Relaxed structures from a DFT study of interstitial H in amorphous Ga-Zn oxide (Ga:Zn = 2:1)

They can include metastable forms and reference structures, such as a clean host or a free molecule. Learned potentials proposed many of the starting structures, and made any amorphous part.

A periodic cell (Ga48HO96Zn24, charge -1), relaxed in HSE06:
169
Lattice="12.6909 0 0 0 12.6909 0 0 0 12.6909" pbc="T T T"
Ga 10.354 2.046 0.035
O 11.52 0.525 0.132
O 3.158 5.377 0.125
Ga 10.347 11.614 0.134
O 3.919 2.237 0.271
O 5.401 9.245 0.299
O 8.229 9.839 0.315
Ga 7.633 0.586 0.494
Ga 5.555 2.991 0.46
Ga 7.518 5.488 0.602
O 7.338 7.293 0.576
Ga 8.95 8.178 0.641
Zn 0.952 10.526 0.59
O 1.033 4.057 0.815
Ga 2.296 2.737 0.907
O 3.637 11.988 0.922
O 2.548 9.239 0.992
O 8.848 1.796 1.067
Ga 4.132 10.248 1.131
O 12.314 8.951 1.29
O 11.093 2.903 1.495
O 11.542 5.89 1.498
Ga 12.241 4.216 1.844
Ga 0.212 7.229 1.826
O 10.049 10.888 1.833
O 1.585 1.283 1.862
Ga 3.191 5.581 1.933
Zn 5.937 8.078 1.863
O 7.14 12.142 1.868
Ga 8.145 10.546 2.175
O 6.03 3.144 2.301
O 8.068 5.37 2.344
O 9.67 8.144 2.321
O 0.566 11.502 2.288
Ga 2.945 0.115 2.434
O 3.175 3.806 2.537
O 4.522 6.772 2.523
Ga 12.678 0.553 2.554
O 1.824 6.689 2.553
Ga 11.12 9.235 2.682
Zn 9.73 2.127 2.768
Zn 3.025 8.305 2.897
O 7.095 9.25 2.939
O 4.331 9.83 2.932
O 10.879 0.576 3.028
O 4.402 1.06 3.015
Ga 7.274 4.067 3.308
Zn 5.966 12.638 3.26
Ga 4.498 2.862 3.38
O 12.659 4.185 3.585
Zn 9.043 6.712 3.554
O 12.056 7.64 3.635
O 8.514 2.883 4.019
Ga 1.001 10.794 4.017
O 8.66 11.209 4.026
O 2.584 11.877 3.979
O 1.693 9.09 4.149
O 11.591 10.38 4.105
Ga 10.409 11.842 4.058
O 0.47 1.084 4.301
Zn 5.267 6.502 4.413
O 10.053 5.347 4.468
Zn 11.852 5.767 4.502
Ga 0.024 2.787 4.713
O 6.532 4.93 4.733
Ga 6.717 8.449 4.652
H 8.569 10.538 4.716
Zn 4.044 10.708 4.683
Ga 0.6 7.951 5.047
O 4.905 2.931 5.13
O 8.44 7.82 5.056
O 5.551 12.222 5.075
Ga 9.464 3.869 5.295
O 10.971 2.74 5.457
O 0.758 6.197 5.534
O 3.695 5.845 5.607
Zn 1.694 0.328 5.678
O 1.308 3.292 5.881
Ga 2.085 5.007 5.939
O 0.863 11.191 5.881
O 10.511 12.354 5.861
Zn 4.827 1.248 6.027
O 6.636 9.772 6.08
Ga 6.376 3.776 6.212
O 3.674 9.698 6.291
Zn 11.772 10.396 6.33
Ga 6.502 11.569 6.506
Ga 10.944 1.292 6.577
O 9.813 9.813 6.642
O 3.235 0.571 6.713
O 8.386 4.162 6.724
Ga 9.153 8.101 6.7
O 0.074 8.693 6.682
O 6.52 2.055 6.966
O 8.029 12.403 6.981
O 10.541 6.886 7.06
O 0.011 1.194 7.177
Ga 5.185 9.311 7.242
Zn 1.956 10.064 7.164
Ga 4.487 6.168 7.251
O 5.744 7.481 7.278
Ga 9.558 11.447 7.457
O 5.491 4.65 7.609
O 2.127 4.589 7.741
Ga 0.986 2.992 7.786
Zn 9.134 5.556 7.817
Ga 7.9 1.384 7.932
O 9.764 1.538 7.982
Ga 11.898 7.714 8.034
O 5.396 11.261 7.972
O 11.464 11.37 8.141
O 8.247 7.384 8.229
O 12.056 3.525 8.52
O 3.324 6.892 8.489
Ga 0.068 12.644 8.547
Zn 3.099 0.526 8.596
O 1.633 11.801 8.849
O 1.982 9.231 8.905
O 1.957 2.027 8.972
Ga 1.903 5.877 8.996
O 0.212 6.513 8.952
Ga 6.555 7.572 9.126
O 5.255 9.014 9.164
O 9.069 11.091 9.239
Zn 10.988 2.2 9.436
Ga 5.906 4.36 9.405
O 11.044 8.511 9.506
O 7.306 0.787 9.569
Zn 11.781 5.061 9.619
Ga 3.518 8.481 9.604
O 7.548 3.628 9.659
O 9.802 5.488 9.681
Zn 10.822 10.432 9.769
Ga 5.005 11.167 9.805
O 5.78 6.096 10.025
Zn 9.356 7.611 10.001
O 12.066 0.703 10.07
O 4.272 0.232 10.206
O 4.731 3.227 10.236
Ga 1.81 10.603 10.288
Zn 5.758 1.589 10.433
Zn 2.771 3.018 10.382
Ga 8.014 12 10.361
O 1.985 4.822 10.488
O 7.56 8.296 10.592
Ga 8.927 4.154 10.661
O 3.609 10.301 10.656
O 6.511 11.057 10.916
O 10.044 2.711 11.058
O 3.43 7.5 11.151
O 0.97 9.353 11.448
O 12.042 5.004 11.542
Ga 0.342 0.667 11.616
Zn 4.577 5.887 11.601
O 11.145 10.537 11.65
O 1.699 1.904 11.846
Zn 11.846 8.701 11.796
Ga 6.814 9.435 11.828
O 1.423 11.877 11.781
Zn 3.263 0.392 11.968
O 8.821 12.406 12.014
Ga 1.24 5.259 12.091
O 10.218 7.553 12.096
Ga 2.174 8.169 12.232
O 6.414 1.583 12.318
O 9.052 4.974 12.349
Ga 10.742 5.806 12.494
O 6.039 4.683 12.611
O 0.83 6.984 12.657
